Relaxed structures from a DFT study of these cases:
- MoCl5 adsorbed on a full inhibitor layer of hexanethiol (bound by HexSH + OH* → C6H13S* + H2O; 4.5 per nm²) on amorphous Al2O3 with 7.2 OH per nm²
- the reaction [C6H13S]* + MoCl5 → Cl* + [C6H13S]MoCl4 at a full inhibitor layer of hexanethiol (bound by HexSH + OH* → C6H13S* + H2O; 4.5 per nm²) on amorphous Al2O3 with 7.2 OH per nm²
- the reaction MoCl5 → MoCl4* + Cl* at a full inhibitor layer of hexanethiol (bound by HexSH + OH* → C6H13S* + H2O; 4.5 per nm²) on amorphous Al2O3 with 7.2 OH per nm²
- the reaction O-H* + MoCl5 → O-MoCl4* + HCl at a full inhibitor layer of hexanethiol (bound by HexSH + OH* → C6H13S* + H2O; 4.5 per nm²) on amorphous Al2O3 with 7.2 OH per nm²
- MoCl5 adsorbed on a full inhibitor layer of hexanethiol (bound by HexSH + OH* → C6H13S* + H2O; 4.5 per nm²), less one molecule per cell, on amorphous Al2O3 with 7.2 OH per nm²
- the reaction [C6H13S]* + MoCl5 → Cl* + [C6H13S]MoCl4 at a full inhibitor layer of hexanethiol (bound by HexSH + OH* → C6H13S* + H2O; 4.5 per nm²), less one molecule per cell, on amorphous Al2O3 with 7.2 OH per nm²
- the reaction MoCl5 → MoCl4* + Cl* at a full inhibitor layer of hexanethiol (bound by HexSH + OH* → C6H13S* + H2O; 4.5 per nm²), less one molecule per cell, on amorphous Al2O3 with 7.2 OH per nm²
- the reaction O-H* + MoCl5 → O-MoCl4* + HCl at a full inhibitor layer of hexanethiol (bound by HexSH + OH* → C6H13S* + H2O; 4.5 per nm²), less one molecule per cell, on amorphous Al2O3 with 7.2 OH per nm²

They can include metastable forms and reference structures, such as a clean host or a free molecule. Learned potentials proposed many of the starting structures, and made any amorphous part.

A slab (Al36C30Cl4H73MoO56S5, net moment 1 μB), relaxed in r2SCAN+rVV10 with the first 52 atoms held:
205
Lattice="10.3634 0 0 -0.0736 10.699 0 0 0 35" pbc="T T F"
H 0.559 4.656 6
H 9.607 0.713 6.199
H 5.632 10.403 6.731
O 0.467 5.129 6.829
O 9.748 10.666 6.761
H 9.216 6.821 7.071
O 5.081 10.394 7.52
H 5.85 3.325 7.611
H 1.074 0.032 7.696
O 8.667 6.339 7.703
O 9.895 2.857 7.856
O 7.309 9.059 7.923
O 7.394 1.112 8.008
O 5.21 2.731 8.013
O 2.407 3.369 8.13
Al 9.449 4.684 8.081
Al 1.776 5.05 8.104
O 2.843 6.349 8.106
Al 8.641 10.293 8.097
O 1.708 0.529 8.281
Al 1.059 2.227 8.485
Al 5.694 1.061 8.626
O 7.882 4.029 8.639
O 9.609 8.793 8.656
Al 8.473 2.212 8.85
Al 5.698 9.097 8.78
Al 8.071 7.672 8.858
O 3.776 9.044 9.201
Al 3.864 3.176 9.336
O 0.419 4.942 9.326
O 9.387 0.712 9.424
Al 3.141 7.388 9.432
O 4.031 1.361 9.509
O 6.329 7.542 9.528
Al 2.936 10.63 9.5
O 5.972 10.427 9.972
Al 6.879 4.149 10.114
O 0.801 2.328 10.245
O 5.134 4.168 10.174
Al 10.305 8.272 10.16
O 1.593 7.613 10.329
O 9.011 7.104 10.36
O 7.605 2.534 10.503
O 2.728 4.054 10.619
Al 0.226 0.58 10.739
O 4.096 6.629 10.674
Al 0.954 4.024 10.781
O 1.936 10.629 10.955
O 7.274 5.504 11.122
Al 5.875 6.843 11.183
O 9.971 9.604 11.252
Al 4.009 4.947 11.604
Al 8.889 5.915 11.692
Al 5.88 10.119 11.651
O 10.034 4.512 11.913
Al 8.064 1.854 12.083
Al 1.966 7.241 12.058
O 9.752 1.287 12.234
O 6.396 8.494 12.216
O 6.867 0.635 12.546
O 2.465 5.642 12.557
O 5.245 5.976 12.633
O 4.432 10.534 12.644
O 4.536 3.588 12.722
O 0.299 7.434 12.698
Al 2.561 10.412 12.698
Al 10.064 9.103 12.903
O 2.782 8.515 12.989
O 7.747 3.189 13.192
O 2.315 1.427 13.294
O 8.587 5.891 13.448
O 0.888 10.17 13.558
Al 0.411 1.164 13.747
Al 6.069 3.479 13.702
Al 3.534 2.585 13.797
Al 9.492 4.308 13.777
Al 5.626 0.431 13.992
O 8.797 8.543 13.954
Al 7.041 8.582 13.97
O 0.259 2.9 14.281
Al 2.202 5.308 14.284
Al 5.199 6.21 14.344
O 5.19 2.046 14.422
Al 9.746 6.926 14.414
O 0.479 5.475 14.517
H 1.2 3.237 14.565
O 2.612 3.706 14.743
Al 2.917 8.171 14.742
O 6.807 10.192 14.842
O 6.096 4.771 14.919
O 3.48 6.483 14.882
O 6.179 7.467 14.927
O 9.428 0.892 15.001
S 3.806 10.083 15.424
O 8.733 4.015 15.485
Al 8.136 0.14 15.947
Al 7.552 5.263 15.863
O 8.699 6.625 15.936
S 0.957 8.166 15.889
Al 9.414 2.463 15.96
H 8.516 7.446 16.462
O 7.944 1.724 16.839
H 0.984 5.928 16.82
S 0.843 1.851 17.213
H 2.614 3.435 17.198
C 3.526 10.267 17.215
Cl 5.139 2.469 17.285
C 1.021 6.926 17.258
H 3.51 0.638 17.379
H 2.537 9.844 17.397
S 8.322 9.235 17.458
H 3.093 6.693 17.827
H 0.065 7.084 17.761
H 5.585 10.029 17.788
C 1.834 3.194 17.925
S 6.577 5.12 17.945
H 4.635 8.571 17.947
H 1.196 4.069 18.027
H 0.288 9.379 18.069
C 4.601 9.658 18.087
C 2.16 7.081 18.252
Mo 7.049 2.638 18.489
H 2.326 8.138 18.475
H 7.314 7.223 18.568
C 9.723 9.661 18.565
H 9.808 0.042 18.689
H 8.627 6.069 18.785
Cl 9.128 3.505 18.895
C 7.572 6.251 18.993
H 3.073 1.895 19.091
C 2.463 2.787 19.252
H 1.603 5.316 19.375
H 3.177 3.573 19.527
C 1.837 6.365 19.564
C 4.355 10.012 19.55
H 4.569 0.392 19.682
Cl 7.607 0.85 19.785
H 9.545 7.884 19.77
H 3.309 9.812 19.818
C 9.568 8.97 19.906
H 0.928 6.801 19.99
H 0.776 1.777 20.153
H 3.871 6.006 20.174
H 6.307 9.376 20.155
H 8.604 9.238 20.345
C 1.527 2.527 20.424
Cl 5.822 3.283 20.401
C 7.294 6.266 20.498
H 5.059 8.208 20.5
H 1.286 9.029 20.467
C 5.278 9.28 20.512
C 2.955 6.447 20.591
H 0.962 3.436 20.665
H 6.265 5.961 20.7
H 7.362 7.314 20.806
H 3.182 7.501 20.792
C 0.317 9.333 20.881
H 0.364 10.422 20.998
H 9.29 5.716 21.092
H 8.142 4.395 21.189
C 8.257 5.465 21.369
H 2.698 1.062 21.492
C 2.303 2.073 21.658
H 2.357 4.71 21.697
H 3.187 2.711 21.786
H 5.425 0.204 21.909
C 2.605 5.754 21.901
C 5.175 9.821 21.932
H 10.308 7.603 22.107
C 0.12 8.678 22.242
H 1.697 6.207 22.312
H 4.149 9.688 22.295
H 4.622 5.316 22.551
H 7.185 9.337 22.565
H 2.199 8.477 22.723
H 9.569 9.073 22.704
H 0.658 1.385 22.872
C 1.486 2.101 22.942
C 8.057 5.731 22.854
C 3.726 5.818 22.926
H 6.007 8.078 22.927
C 6.156 9.16 22.889
H 1.018 3.087 23.047
H 7.025 5.483 23.132
H 8.181 6.801 23.063
H 3.995 6.854 23.154
C 1.294 8.881 23.188
H 1.469 9.953 23.316
H 10.048 5.172 23.429
H 8.889 3.863 23.511
C 9.019 4.93 23.723
H 3.441 5.336 23.863
H 6.057 9.549 23.904
H 2.853 0.854 24.084
C 2.336 1.813 24.173
H 3.103 2.581 24.297
H 0.934 7.147 24.441
C 1.081 8.226 24.545
H 0.196 8.632 25.041
H 1.736 1.787 25.085
C 8.834 5.192 25.21
H 1.936 8.382 25.206
H 8.985 6.249 25.443
H 7.823 4.926 25.53
H 9.537 4.614 25.812

A slab (Al36C30H74O56S5), relaxed in r2SCAN+rVV10 with the first 52 atoms held:
201
Lattice="10.3634 0 0 -0.0736 10.699 0 0 0 32.5" pbc="T T F"
H 0.559 4.656 6
H 9.607 0.713 6.199
H 5.632 10.403 6.731
O 0.467 5.129 6.829
O 9.748 10.666 6.761
H 9.216 6.821 7.071
O 5.081 10.394 7.52
H 5.85 3.325 7.611
H 1.074 0.032 7.696
O 8.667 6.339 7.703
O 9.895 2.857 7.856
O 7.309 9.059 7.923
O 7.394 1.112 8.008
O 5.21 2.731 8.013
O 2.407 3.369 8.13
Al 9.449 4.684 8.081
Al 1.776 5.05 8.104
O 2.843 6.349 8.106
Al 8.641 10.293 8.097
O 1.708 0.529 8.281
Al 1.059 2.227 8.485
Al 5.694 1.061 8.626
O 7.882 4.029 8.639
O 9.609 8.793 8.656
Al 8.473 2.212 8.85
Al 5.698 9.097 8.78
Al 8.071 7.672 8.858
O 3.776 9.044 9.201
Al 3.864 3.176 9.336
O 0.419 4.942 9.326
O 9.387 0.712 9.424
Al 3.141 7.388 9.432
O 4.031 1.361 9.509
O 6.329 7.542 9.528
Al 2.936 10.63 9.5
O 5.972 10.427 9.972
Al 6.879 4.149 10.114
O 0.801 2.328 10.245
O 5.134 4.168 10.174
Al 10.305 8.272 10.16
O 1.593 7.613 10.329
O 9.011 7.104 10.36
O 7.605 2.534 10.503
O 2.728 4.054 10.619
Al 0.226 0.58 10.739
O 4.096 6.629 10.674
Al 0.954 4.024 10.781
O 1.936 10.629 10.955
O 7.274 5.504 11.122
Al 5.875 6.843 11.183
O 9.971 9.604 11.252
Al 4.009 4.947 11.604
Al 5.877 10.134 11.647
Al 8.892 5.91 11.696
O 10.049 4.523 11.921
Al 8.058 1.877 12.088
Al 1.971 7.255 12.061
O 9.735 1.284 12.214
O 6.401 8.496 12.178
O 6.835 0.68 12.526
O 2.46 5.642 12.565
O 5.246 5.972 12.637
O 4.426 10.561 12.635
O 0.319 7.455 12.725
Al 2.563 10.424 12.691
O 4.515 3.617 12.787
Al 10.074 9.117 12.912
O 2.808 8.522 12.988
O 7.712 3.199 13.2
O 2.322 1.453 13.294
O 8.609 5.912 13.448
O 0.912 10.194 13.528
Al 0.405 1.202 13.721
Al 3.555 2.554 13.805
Al 6.073 3.5 13.763
Al 9.524 4.316 13.814
Al 7.032 8.556 13.915
Al 5.628 0.451 13.981
O 8.803 8.558 13.984
O 0.17 2.878 14.293
Al 2.172 5.359 14.283
Al 5.197 6.221 14.351
O 5.178 2.057 14.5
Al 9.721 6.94 14.455
O 0.479 5.507 14.574
Al 2.909 8.203 14.743
O 6.809 10.157 14.733
O 2.583 3.701 14.793
H 1.656 3.299 14.873
O 3.461 6.492 14.883
O 6.116 7.524 14.895
O 9.5 0.769 14.988
O 6.072 4.792 14.981
S 3.837 10.11 15.416
O 8.728 4.046 15.497
Al 8.154 0.024 15.828
Al 9.43 2.446 15.796
S 0.959 8.215 15.91
Al 7.523 5.193 16.013
O 8.637 6.629 15.975
O 7.785 1.693 16.414
H 8.455 7.365 16.581
H 7.235 2.093 17.093
H 0.644 6.137 17.097
H 2.333 6.656 17.17
C 3.582 10.481 17.182
H 3.998 0.815 17.289
S 0.637 1.889 17.309
C 1.298 6.996 17.261
H 2.503 10.481 17.348
S 8.132 9.376 17.59
H 5.373 9.464 17.827
S 6.742 4.89 18.074
H 3.902 8.542 18.061
C 4.324 9.553 18.125
H 1.466 3.907 18.382
H 9.059 5.51 18.482
H 8.873 0.744 18.64
C 1.066 7.642 18.615
C 0.89 3.036 18.706
H 0.004 7.88 18.721
H 1.595 8.601 18.652
C 8.242 10.57 18.986
H 10.283 3.383 19.065
C 8.139 5.575 19.068
H 7.296 0.174 19.241
H 7.93 6.635 19.241
H 2.614 1.99 19.432
H 4.733 0.387 19.589
H 2.576 6.456 19.596
C 4.224 10.077 19.553
C 1.626 2.283 19.806
H 0.946 5.838 19.795
C 1.535 6.763 19.768
H 3.169 10.201 19.834
H 9.985 9.783 19.943
H 1.09 1.348 20.008
H 8.549 3.789 20.191
C 8.937 9.976 20.196
H 5.96 9.025 20.273
C 8.326 4.845 20.389
H 8.492 9.007 20.457
H 4.445 8.213 20.615
C 4.922 9.201 20.583
H 2.349 3.984 20.919
H 6.271 4.454 20.891
H 9.216 5.267 20.878
H 9.332 1.201 21.108
C 1.781 3.065 21.102
C 1.435 7.474 21.113
H 1.999 8.415 21.063
H 0.392 7.757 21.3
C 8.935 0.217 21.394
C 7.151 4.919 21.353
H 0.79 3.379 21.459
H 6.891 5.97 21.532
H 7.883 0.376 21.659
H 3.474 1.965 21.846
H 5.449 0.112 21.931
H 2.967 6.297 22.05
C 4.899 9.823 21.974
C 2.468 2.244 22.185
H 1.924 1.299 22.319
C 1.951 6.641 22.278
H 3.858 10.008 22.267
H 0.316 10.23 22.297
H 7.918 3.239 22.442
H 1.342 5.736 22.373
C 9.639 10.398 22.598
C 7.472 4.214 22.669
H 6.632 8.783 22.76
H 9.247 9.413 22.887
C 5.584 8.961 23.021
H 5.547 3.359 23.075
H 5.131 5.798 23.139
H 5.096 7.988 23.097
H 8.246 4.782 23.203
H 3.14 3.881 23.404
H 9.993 1.633 23.491
C 2.568 2.955 23.528
H 2.589 8.287 23.54
C 6.27 4.006 23.585
C 1.952 7.4 23.598
C 9.673 0.632 23.805
H 7.538 1.076 23.775
H 1.565 3.259 23.849
H 0.945 7.736 23.858
C 5.587 5.303 23.998
H 5.561 9.425 24.009
H 4.214 1.775 24.307
H 6.304 6.002 24.438
H 2.32 6.779 24.417
H 0.045 0.296 24.544
C 8.301 0.712 24.467
H 6.59 3.46 24.478
C 3.208 2.085 24.6
H 4.799 5.125 24.732
H 2.621 1.178 24.765
H 7.91 10.425 24.817
H 8.312 1.385 25.326
H 3.29 2.609 25.555

A slab (Al36C30Cl5H74MoO56S5, net moment 1 μB), relaxed in r2SCAN+rVV10 with the first 52 atoms held:
207
Lattice="10.3634 0 0 -0.0736 10.699 0 0 0 35" pbc="T T F"
H 0.559 4.656 6
H 9.607 0.713 6.199
H 5.632 10.403 6.731
O 0.467 5.129 6.829
O 9.748 10.666 6.761
H 9.216 6.821 7.071
O 5.081 10.394 7.52
H 5.85 3.325 7.611
H 1.074 0.032 7.696
O 8.667 6.339 7.703
O 9.895 2.857 7.856
O 7.309 9.059 7.923
O 7.394 1.112 8.008
O 5.21 2.731 8.013
O 2.407 3.369 8.13
Al 9.449 4.684 8.081
Al 1.776 5.05 8.104
O 2.843 6.349 8.106
Al 8.641 10.293 8.097
O 1.708 0.529 8.281
Al 1.059 2.227 8.485
Al 5.694 1.061 8.626
O 7.882 4.029 8.639
O 9.609 8.793 8.656
Al 8.473 2.212 8.85
Al 5.698 9.097 8.78
Al 8.071 7.672 8.858
O 3.776 9.044 9.201
Al 3.864 3.176 9.336
O 0.419 4.942 9.326
O 9.387 0.712 9.424
Al 3.141 7.388 9.432
O 4.031 1.361 9.509
O 6.329 7.542 9.528
Al 2.936 10.63 9.5
O 5.972 10.427 9.972
Al 6.879 4.149 10.114
O 0.801 2.328 10.245
O 5.134 4.168 10.174
Al 10.305 8.272 10.16
O 1.593 7.613 10.329
O 9.011 7.104 10.36
O 7.605 2.534 10.503
O 2.728 4.054 10.619
Al 0.226 0.58 10.739
O 4.096 6.629 10.674
Al 0.954 4.024 10.781
O 1.936 10.629 10.955
O 7.274 5.504 11.122
Al 5.875 6.843 11.183
O 9.971 9.604 11.252
Al 4.009 4.947 11.604
Al 5.883 10.134 11.641
Al 8.886 5.917 11.696
O 10.055 4.546 11.916
Al 8.055 1.881 12.089
Al 1.991 7.247 12.07
O 9.733 1.27 12.211
O 6.408 8.489 12.155
O 6.834 0.681 12.511
O 2.461 5.621 12.588
O 5.247 5.971 12.641
O 4.432 10.556 12.626
O 0.345 7.464 12.738
Al 2.585 10.422 12.683
O 4.479 3.636 12.827
Al 10.101 9.129 12.907
O 2.822 8.529 12.99
O 7.668 3.207 13.174
O 2.356 1.441 13.373
O 8.629 5.941 13.455
O 0.941 10.205 13.509
Al 0.424 1.218 13.716
Al 6.057 3.509 13.775
Al 9.565 4.348 13.8
Al 3.557 2.571 13.872
Al 7.065 8.547 13.87
Al 5.624 0.438 13.969
O 8.827 8.575 13.971
O 0.112 2.88 14.23
Al 2.185 5.353 14.32
Al 5.176 6.237 14.357
O 5.183 2.039 14.494
Al 9.763 6.97 14.456
O 0.496 5.524 14.601
O 6.834 10.145 14.673
Al 2.902 8.245 14.759
O 3.447 6.533 14.877
O 6.189 7.49 14.857
O 9.584 0.747 15.018
O 2.756 3.769 14.957
O 6.071 4.814 15.003
O 8.699 4.081 15.436
S 4.105 9.902 15.649
Al 9.407 2.477 15.724
H 2.174 3.435 15.687
Al 8.187 0.003 15.762
Al 7.556 5.275 15.921
S 0.919 8.332 15.863
O 8.67 6.679 15.999
O 7.81 1.679 16.326
H 8.494 7.447 16.571
H 2.058 10.64 16.695
H 7.077 2.047 16.838
C 3.186 0.054 16.939
H 3.445 1.11 16.864
S 0.727 2.421 17.235
H 0.784 6.359 17.251
Cl 5.101 3.006 17.366
H 2.359 7.135 17.38
C 1.283 7.324 17.37
S 8.109 9.425 17.568
Cl 5.185 6.669 17.693
H 5.539 10.125 17.954
S 7.469 4.602 18.221
H 3.244 9.125 18.321
C 3.439 10.202 18.319
H 9.194 0.759 18.406
H 1.111 9.119 18.533
C 0.865 8.06 18.641
Cl 2.903 4.757 18.66
H 9.278 6.052 18.724
H 10.142 8.033 18.746
C 8.456 0.064 18.81
C 4.873 10.419 18.772
H 7.504 0.592 18.903
C 0.321 3.018 18.911
H 0.497 4.098 18.949
H 5.118 0.789 18.964
Mo 5.148 4.695 19.013
H 2.731 10.656 19.023
H 9.618 2.86 19.096
C 8.322 5.871 19.221
H 7.734 6.793 19.172
H 2.204 2.214 19.538
H 2.612 7.349 19.689
C 1.188 2.297 19.936
C 1.546 7.5 19.889
H 4.869 8.585 19.896
H 6.34 9.502 20.042
C 5.252 9.611 20.008
H 0.823 1.271 20.058
H 1.15 6.501 20.115
H 9.914 10.08 20.14
C 8.84 10.269 20.17
H 8.365 9.315 20.423
Cl 5.484 3.025 20.582
H 9.367 4.691 20.686
C 8.511 5.371 20.651
H 8.96 1.586 20.936
Cl 5.184 6.08 20.868
H 1.889 9.353 20.921
H 7.642 4.79 20.96
H 1.64 4.017 21.139
C 1.411 8.386 21.121
C 8.592 0.601 21.249
H 7.504 0.701 21.323
C 1.263 2.997 21.288
H 9.556 7.133 21.272
H 0.362 8.615 21.323
C 4.786 10.191 21.337
H 5.184 0.539 21.392
H 3.693 10.22 21.382
C 8.726 6.519 21.626
H 7.836 7.162 21.62
H 3.114 2.011 21.73
H 0.264 3.096 21.728
H 3.07 7.51 22.163
C 2.184 2.261 22.253
C 2.023 7.755 22.363
H 10.273 0.12 22.485
H 1.729 1.304 22.539
H 5.025 8.384 22.517
C 5.337 9.43 22.535
H 6.431 9.445 22.529
C 9.193 0.254 22.605
H 1.523 6.798 22.557
H 8.73 9.981 22.939
H 9.87 5.372 23.05
C 9.008 6.054 23.051
H 6.862 1.781 23.194
H 3.012 3.99 23.211
H 7.537 4.472 23.176
H 9.325 2.27 23.345
H 2.414 9.606 23.422
C 2.529 3.052 23.507
H 5.003 9.865 23.479
C 1.917 8.648 23.591
C 8.931 1.303 23.684
C 7.824 5.372 23.73
H 6.957 6.042 23.686
H 9.309 6.919 23.654
H 0.871 8.858 23.833
H 4.372 1.995 23.922
C 7.459 1.454 24.049
H 1.608 3.33 24.034
H 7.045 0.505 24.398
C 3.448 2.271 24.437
H 2.376 8.185 24.467
H 9.502 1.042 24.581
H 2.97 1.346 24.772
H 7.322 2.19 24.842
H 8.956 4.3 25.238
C 8.123 5.006 25.176
H 3.719 2.847 25.323
H 7.26 4.546 25.662
H 8.399 5.891 25.755

A slab (Al36C24ClH61O56S4), relaxed in r2SCAN+rVV10 with the first 52 atoms held:
182
Lattice="10.3634 0 0 -0.0736 10.699 0 0 0 35" pbc="T T F"
H 0.559 4.656 6
H 9.607 0.713 6.199
H 5.632 10.403 6.731
O 0.467 5.129 6.829
O 9.748 10.666 6.761
H 9.216 6.821 7.071
O 5.081 10.394 7.52
H 5.85 3.325 7.611
H 1.074 0.032 7.696
O 8.667 6.339 7.703
O 9.895 2.857 7.856
O 7.309 9.059 7.923
O 7.394 1.112 8.008
O 5.21 2.731 8.013
O 2.407 3.369 8.13
Al 9.449 4.684 8.081
Al 1.776 5.05 8.104
O 2.843 6.349 8.106
Al 8.641 10.293 8.097
O 1.708 0.529 8.281
Al 1.059 2.227 8.485
Al 5.694 1.061 8.626
O 7.882 4.029 8.639
O 9.609 8.793 8.656
Al 8.473 2.212 8.85
Al 5.698 9.097 8.78
Al 8.071 7.672 8.858
O 3.776 9.044 9.201
Al 3.864 3.176 9.336
O 0.419 4.942 9.326
O 9.387 0.712 9.424
Al 3.141 7.388 9.432
O 4.031 1.361 9.509
O 6.329 7.542 9.528
Al 2.936 10.63 9.5
O 5.972 10.427 9.972
Al 6.879 4.149 10.114
O 0.801 2.328 10.245
O 5.134 4.168 10.174
Al 10.305 8.272 10.16
O 1.593 7.613 10.329
O 9.011 7.104 10.36
O 7.605 2.534 10.503
O 2.728 4.054 10.619
Al 0.226 0.58 10.739
O 4.096 6.629 10.674
Al 0.954 4.024 10.781
O 1.936 10.629 10.955
O 7.274 5.504 11.122
Al 5.875 6.843 11.183
O 9.971 9.604 11.252
Al 4.009 4.947 11.604
Al 5.871 10.139 11.645
Al 8.895 5.905 11.695
O 10.044 4.503 11.921
Al 8.051 1.87 12.085
Al 1.973 7.254 12.063
O 9.735 1.273 12.243
O 6.404 8.5 12.162
O 6.817 0.691 12.519
O 2.457 5.64 12.562
O 5.245 5.968 12.631
O 4.418 10.558 12.629
O 0.315 7.438 12.709
Al 2.567 10.404 12.685
O 4.521 3.608 12.781
Al 10.077 9.096 12.907
O 2.804 8.525 13.001
O 7.71 3.196 13.188
O 2.346 1.401 13.371
O 8.593 5.898 13.438
O 0.908 10.173 13.543
Al 0.394 1.176 13.763
Al 3.555 2.564 13.806
Al 6.074 3.504 13.765
Al 9.494 4.287 13.811
Al 7.033 8.567 13.896
Al 5.595 0.438 13.989
O 8.8 8.544 13.968
O 0.186 2.858 14.342
Al 2.155 5.368 14.285
Al 5.177 6.234 14.34
O 5.167 2.053 14.512
Al 9.7 6.917 14.458
O 0.452 5.483 14.557
O 6.832 10.181 14.701
H 1.595 3.31 14.777
O 2.551 3.7 14.755
Al 2.935 8.224 14.766
O 3.446 6.495 14.877
O 6.037 7.589 14.859
O 6.067 4.818 14.969
O 9.561 0.761 15.107
O 8.661 4.003 15.46
S 4.075 9.937 15.695
Al 8.151 0.008 15.851
Al 9.445 2.467 15.881
O 8.599 6.623 15.948
S 0.956 8.177 15.909
Al 7.523 5.185 16.001
H 1.935 0.143 16.15
H 3.24 1.309 16.474
O 7.845 1.652 16.533
C 2.92 0.271 16.6
H 8.437 7.384 16.552
H 1.074 5.957 16.9
H 7.181 2.021 17.118
C 1.403 6.948 17.224
H 2.494 6.942 17.295
S 7.877 9.234 17.49
S 0.546 2.65 17.555
Cl 6.84 4.91 18.007
C 2.831 10.592 18.071
H 2.689 9.509 18.159
H 4.973 10.671 18.273
H 2.023 0.375 18.504
H 10.091 7.1 18.568
C 0.803 7.309 18.571
H 0.913 8.384 18.745
C 4.162 0.309 18.827
H 9.81 10.002 18.761
H 4.202 1.406 18.867
C 8.729 10.008 18.919
H 8.483 0.353 18.976
H 8.924 2.68 18.968
C 9.921 3.123 19.026
H 9.788 4.208 19.031
H 1.382 5.477 19.568
H 2.577 6.757 19.647
C 1.499 6.559 19.704
H 8.706 8.23 20.122
H 1.318 3.006 20.24
H 7.246 9.189 20.228
H 4.215 9.344 20.187
C 8.339 9.26 20.183
C 4.149 10.439 20.243
H 0.332 1.561 20.27
C 0.279 2.656 20.277
H 5.148 0.076 20.726
H 2.039 10.428 20.684
C 3.036 0.126 21.121
H 2.925 1.216 21.117
C 0.988 6.976 21.076
H 10.289 6.715 21.166
H 1.039 8.071 21.159
H 9.944 10.038 21.403
H 8.512 0.233 21.527
C 8.854 9.919 21.455
H 8.949 2.831 21.609
C 10.003 3.133 21.575
H 10.005 4.23 21.601
H 2.825 6.6 22.124
H 1.69 5.267 22.18
C 1.761 6.36 22.234
H 8.988 8.131 22.621
H 3.209 9.235 22.575
C 3.098 10.323 22.552
H 1.451 2.762 22.674
H 7.418 8.907 22.696
C 8.497 9.107 22.696
H 0.252 1.496 22.825
C 0.374 2.587 22.795
H 4.05 0.055 23.04
H 2.224 10.582 23.155
H 8.122 1.041 23.585
C 1.261 6.847 23.588
H 0.204 6.609 23.724
H 1.364 7.932 23.673
C 8.88 9.774 24.014
H 9.932 10.084 23.969
C 10.288 3.187 24.12
H 0.1 4.268 24.1
H 9.207 3.055 24.237
C 8.071 0.269 24.355
H 1.814 6.393 24.412
H 6.953 10.658 24.443
H 8.817 9.038 24.822
H 1.735 2.695 25.211
H 8.364 0.731 25.3
C 0.653 2.569 25.307
H 0.455 1.495 25.368
H 0.344 3.02 26.252

A molecule (C6Cl4H13MoS, net moment 1 μB), relaxed in r2SCAN+rVV10:
25
C6Cl4H13MoS
C 0.566 0.514 3.722
C 0.183 0.549 2.249
C 1.284 1.146 1.378
C 0.902 1.314 -0.09
C 0.609 -0.009 -0.794
C 0.298 0.215 -2.265
S -0.075 -1.338 -3.146
H -0.226 0.079 4.332
H 0.765 1.519 4.099
H 1.47 -0.08 3.876
H -0.734 1.134 2.117
H -0.051 -0.465 1.913
H 1.56 2.126 1.782
H 2.183 0.523 1.453
H 1.71 1.832 -0.618
H 0.018 1.958 -0.165
H -0.244 -0.504 -0.326
H 1.467 -0.683 -0.696
H -0.536 0.901 -2.401
H 1.168 0.607 -2.799
Mo -2.134 -2.131 -2.775
Cl -2.792 -0.251 -1.576
Cl -2.279 -3.372 -0.901
Cl -3.634 -1.596 -4.374
Cl -1.48 -3.986 -3.995
